Relaxed crystal structures

NdPt2Si2 (P4/nmm), relaxed in r2SCAN:
{"group": "P4/nmm", "origin": 2, "cell": {"a": 4.249, "c": 9.847}, "sites": [["Nd", "2c", 0.25, 0.25, 0.2548], ["Pt", "2a", 0.75, 0.25, 0], ["Pt", "2c", 0.25, 0.25, 0.621], ["Si", "2b", 0.75, 0.25, 0.5], ["Si", "2c", 0.25, 0.25, 0.8687]]}

YPt2Si2 (P4/nmm), relaxed in r2SCAN:
{"group": "P4/nmm", "origin": 2, "cell": {"a": 4.171, "c": 9.857}, "sites": [["Y", "2c", 0.25, 0.25, 0.2531], ["Pt", "2a", 0.75, 0.25, 0], ["Pt", "2c", 0.25, 0.25, 0.6242], ["Si", "2b", 0.75, 0.25, 0.5], ["Si", "2c", 0.25, 0.25, 0.8663]]}

YIr2Si2 (P4/nmm), relaxed in r2SCAN:
{"group": "P4/nmm", "origin": 2, "cell": {"a": 4.108, "c": 9.82}, "sites": [["Y", "2c", 0.25, 0.25, 0.2541], ["Ir", "2a", 0.75, 0.25, 0], ["Ir", "2c", 0.25, 0.25, 0.6289], ["Si", "2b", 0.75, 0.25, 0.5], ["Si", "2c", 0.25, 0.25, 0.8696]]}

YRhIrSi2 (P4/nmm), relaxed in r2SCAN:
{"group": "P4/nmm", "origin": 2, "cell": {"a": 4.052, "c": 9.944}, "sites": [["Y", "2c", 0.25, 0.25, 0.2489], ["Ir", "2a", 0.75, 0.25, 0], ["Rh", "2b", 0.75, 0.25, 0.5], ["Si", "2c", 0.25, 0.25, 0.6266], ["Si", "2c", 0.25, 0.25, 0.8717]]}

ThPt2Si2 (P4/nmm), relaxed in r2SCAN:
{"group": "P4/nmm", "origin": 2, "cell": {"a": 4.277, "c": 9.801}, "sites": [["Th", "2c", 0.25, 0.25, 0.2499], ["Pt", "2a", 0.75, 0.25, 0], ["Pt", "2c", 0.25, 0.25, 0.619], ["Si", "2b", 0.75, 0.25, 0.5], ["Si", "2c", 0.25, 0.25, 0.8684]]}

ScCoNiSi2 (P4/nmm), relaxed in r2SCAN:
{"group": "P4/nmm", "origin": 2, "cell": {"a": 3.77, "c": 9.53}, "sites": [["Sc", "2c", 0.25, 0.25, 0.2459], ["Co", "2a", 0.75, 0.25, 0], ["Ni", "2b", 0.75, 0.25, 0.5], ["Si", "2c", 0.25, 0.25, 0.6283], ["Si", "2c", 0.25, 0.25, 0.8748]]}

ZrCoNiSi2 (P4/nmm), relaxed in r2SCAN:
{"group": "P4/nmm", "origin": 2, "cell": {"a": 3.735, "c": 9.62}, "sites": [["Zr", "2c", 0.25, 0.25, 0.2465], ["Co", "2a", 0.75, 0.25, 0], ["Ni", "2b", 0.75, 0.25, 0.5], ["Si", "2c", 0.25, 0.25, 0.63], ["Si", "2c", 0.25, 0.25, 0.8728]]}

ZrNiCuSi2 (P4/nmm), relaxed in r2SCAN:
{"group": "P4/nmm", "origin": 2, "cell": {"a": 3.752, "c": 9.889}, "sites": [["Zr", "2c", 0.25, 0.25, 0.2552], ["Cu", "2a", 0.75, 0.25, 0], ["Ni", "2b", 0.75, 0.25, 0.5], ["Si", "2c", 0.25, 0.25, 0.6232], ["Si", "2c", 0.25, 0.25, 0.8571]]}

HfNiCuSi2 (P4/nmm), relaxed in r2SCAN:
{"group": "P4/nmm", "origin": 2, "cell": {"a": 3.721, "c": 9.898}, "sites": [["Hf", "2c", 0.25, 0.25, 0.2572], ["Cu", "2a", 0.75, 0.25, 0], ["Ni", "2b", 0.75, 0.25, 0.5], ["Si", "2c", 0.25, 0.25, 0.6246], ["Si", "2c", 0.25, 0.25, 0.8559]]}

ScCu2GeSi (P4/nmm), relaxed in r2SCAN:
{"group": "P4/nmm", "origin": 2, "cell": {"a": 3.838, "c": 10.211}, "sites": [["Sc", "2c", 0.25, 0.25, 0.242], ["Cu", "2a", 0.75, 0.25, 0], ["Cu", "2b", 0.75, 0.25, 0.5], ["Ge", "2c", 0.25, 0.25, 0.6413], ["Si", "2c", 0.25, 0.25, 0.8691]]}

ScCu2GeSi (P4/mmm), relaxed in r2SCAN:
{"group": "P4/mmm", "cell": {"a": 3.837, "c": 10.231}, "sites": [["Sc", "1a", 0, 0, 0], ["Sc", "1d", 0.5, 0.5, 0.5], ["Cu", "4i", 0, 0.5, 0.2412], ["Si", "2h", 0.5, 0.5, 0.1113], ["Ge", "2g", 0, 0, 0.3835]]}

ScCu2GeSi (I4mm), relaxed in r2SCAN:
{"group": "I4mm", "cell": {"a": 3.839, "c": 10.209}, "sites": [["Sc", "2a", 0, 0, 0], ["Cu", "4b", 0, 0.5, 0.24], ["Ge", "2a", 0, 0, 0.3832], ["Si", "2a", 0, 0, 0.6111]]}
